Relaxed structures: Pm-3m LaZn(110) on Fm-3m Au(111)

4 cells of LaZn(110) on 11 of Au(111), with [001] along [2-31]; the film is strained by +4.3% and −2.2% in the plane and −1.3% along its normal. The learned potential PET-MAD placed the film on the substrate, for up to three pairs of terminations. DFT then relaxed up to 6 Å on each side of the interface, with the rest of the substrate held and the rest of the film rigid, and the same atoms of each slab alone.

The interface (55 Au, 20 La and 20 Zn atoms), relaxed in r2SCAN+rVV10:
95
Lattice="-1.4537 7.5535 0 -10.1757 -2.5178 0 0 0 35.84" pbc="T T F"
Au -10.174 -0.842 6.688
Au -7.267 -0.842 6.688
Au -4.36 -0.842 6.688
Au -8.721 1.676 6.688
Au -5.813 1.676 6.688
Au -2.906 1.676 6.688
Au -10.174 4.194 6.688
Au -7.267 4.194 6.688
Au -4.36 4.194 6.688
Au -1.452 4.194 6.688
Au -2.906 6.712 6.688
Au -8.722 -0.004 9.116
Au -5.814 -0.004 9.116
Au -2.907 -0.004 9.116
Au -10.176 2.514 9.116
Au -7.268 2.514 9.116
Au -4.361 2.514 9.116
Au -1.454 2.514 9.116
Au -8.722 5.032 9.116
Au -5.814 5.032 9.116
Au -2.907 5.032 9.116
Au -1.454 7.549 9.116
Au -8.722 -1.679 11.487
Au -10.176 0.839 11.487
Au -7.268 0.839 11.487
Au -4.361 0.839 11.487
Au -1.454 0.839 11.487
Au -8.722 3.357 11.487
Au -5.815 3.357 11.487
Au -2.907 3.357 11.487
Au -7.268 5.875 11.487
Au -4.361 5.875 11.487
Au -1.454 5.875 11.487
Au -10.144 4.356 13.741
Au -2.933 1.609 13.803
Au -8.834 1.702 13.827
Au -5.81 1.665 13.837
Au -2.87 6.62 13.835
Au -4.33 -0.885 13.93
Au -10.177 -0.821 13.872
Au -7.257 -0.778 13.885
Au -1.535 4.086 13.892
Au -7.235 4.198 13.853
Au -4.368 4.168 13.985
Au -1.563 0.702 16.042
Au -10.545 2.996 15.973
Au -7.448 2.393 16.112
Au -5.831 -0.093 16.285
Au -4.197 2.234 16.259
Au -8.62 4.972 16.305
Au -8.91 -0.035 16.363
Au -5.803 4.855 16.461
Au -3.127 5.438 16.494
Au -1.455 3.237 16.922
Au -11.112 5.08 17.763
La -3.384 -0.221 18.198
Zn -6.05 1.8 18.168
La -9.236 2.422 18.604
La -7.411 -0.964 18.878
Zn -6.625 4.391 18.879
Zn -0.679 1.99 18.985
La -3.663 3.396 19.004
Zn -2.083 5.845 19.074
Zn -2.937 1.047 21.181
Zn -3.83 5.798 21.159
La -10.065 -2.257 21.334
La -5.778 2.601 21.312
Zn -8.338 0.628 21.416
Zn -8.735 3.785 21.445
La -5.469 -1.19 21.453
La -1.194 3.844 21.527
La -7.848 -1.607 24.033
La -2.761 -0.348 24.033
Zn -5.668 0.911 24.033
La -8.575 2.17 24.033
Zn -0.58 2.17 24.033
La -3.487 3.429 24.033
Zn -6.395 4.688 24.033
Zn -1.307 5.947 24.033
La -5.304 -0.987 26.555
La -0.216 0.272 26.555
La -6.031 2.79 26.555
La -0.943 4.049 26.555
Zn -8.207 0.283 26.744
Zn -3.119 1.542 26.744
Zn -8.934 4.059 26.744
Zn -3.846 5.318 26.744
Zn -5.672 0.912 29.052
Zn -0.584 2.171 29.052
Zn -6.399 4.689 29.052
Zn -1.311 5.948 29.052
La -7.853 -1.605 29.21
La -2.765 -0.346 29.21
La -8.58 2.172 29.21
La -3.492 3.431 29.21

The strained slab of Pm-3m LaZn(110) alone (20 La and 20 Zn atoms), relaxed in r2SCAN+rVV10:
40
Lattice="-1.4537 7.5535 0 -10.1757 -2.5178 0 0 0 24" pbc="T T F"
La -7.866 -1.56 6.899
La -2.776 -0.3 6.88
La -8.593 2.218 6.88
La -3.506 3.475 6.899
Zn -5.687 0.955 6.969
Zn -0.598 2.219 6.96
Zn -6.413 4.734 6.96
Zn -1.325 5.99 6.969
Zn -8.229 0.345 9.335
Zn -3.146 1.569 9.337
Zn -8.961 4.086 9.337
Zn -3.868 5.381 9.334
La -0.224 0.332 9.45
La -6.042 2.85 9.45
La -5.331 -0.937 9.451
La -0.972 4.098 9.452
La -7.864 -1.557 12.004
La -2.776 -0.298 12.004
Zn -5.683 0.961 12.004
La -8.591 2.22 12.004
Zn -0.596 2.22 12.004
La -3.503 3.479 12.004
Zn -6.41 4.738 12.004
Zn -1.322 5.997 12.004
La -5.319 -0.937 14.525
La -0.231 0.322 14.525
La -6.046 2.84 14.525
La -0.958 4.099 14.525
Zn -8.223 0.332 14.714
Zn -3.135 1.591 14.714
Zn -8.949 4.109 14.714
Zn -3.862 5.368 14.714
Zn -5.688 0.962 17.023
Zn -0.6 2.221 17.023
Zn -6.414 4.738 17.023
Zn -1.327 5.997 17.023
La -7.869 -1.555 17.181
La -2.781 -0.296 17.181
La -8.596 2.222 17.181
La -3.508 3.481 17.181
